Relaxed structures: Fm-3m TiN(100) on I-42d MgGeAs2(001)

4 cells of TiN(100) on 1 of MgGeAs2(001), with [01-1] along [100]; the film is strained by −0.7% and −0.7% in the plane and +0.5% along its normal. The learned potential PET-MAD placed the film on the substrate, for up to three pairs of terminations. DFT then relaxed up to 6 Å on each side of the interface, with the rest of the substrate held and the rest of the film rigid, and the same atoms of each slab alone.

The strained slab of Fm-3m TiN(100) alone (24 N and 24 Ti atoms), relaxed in r2SCAN+rVV10:
48
Lattice="5.9442 0 0 0 5.9442 0 0 0 24" pbc="T T F"
N 2.196 2.341 6.66
N 5.168 2.341 6.66
N 2.196 5.313 6.661
N 5.168 5.313 6.66
Ti 0.71 0.854 6.837
Ti 3.682 0.855 6.837
Ti 0.71 3.827 6.837
Ti 3.682 3.827 6.837
N 0.71 0.854 8.815
N 3.682 0.855 8.815
N 0.71 3.827 8.815
N 3.682 3.826 8.815
Ti 2.196 2.341 8.853
Ti 5.169 2.341 8.853
Ti 2.197 5.313 8.853
Ti 5.168 5.313 8.853
Ti 0.711 0.855 10.909
Ti 3.683 0.856 10.909
Ti 0.711 3.828 10.909
Ti 3.683 3.827 10.908
N 2.196 2.341 10.969
N 5.169 2.341 10.97
N 2.197 5.313 10.969
N 5.168 5.313 10.97
N 0.711 0.855 13.047
N 3.683 0.855 13.047
N 0.711 3.827 13.047
N 3.683 3.827 13.047
Ti 2.196 2.342 13.078
Ti 5.168 2.342 13.078
Ti 2.196 5.314 13.078
Ti 5.168 5.314 13.078
Ti 0.71 0.854 15.162
Ti 3.682 0.854 15.162
N 2.198 2.341 15.182
N 5.17 2.341 15.182
Ti 0.71 3.826 15.162
Ti 3.682 3.826 15.162
N 2.198 5.313 15.182
N 5.17 5.313 15.182
Ti 2.198 2.34 17.17
Ti 5.17 2.34 17.17
Ti 2.198 5.312 17.17
Ti 5.17 5.312 17.17
N 0.713 0.856 17.36
N 3.685 0.856 17.36
N 0.713 3.828 17.36
N 3.685 3.828 17.36
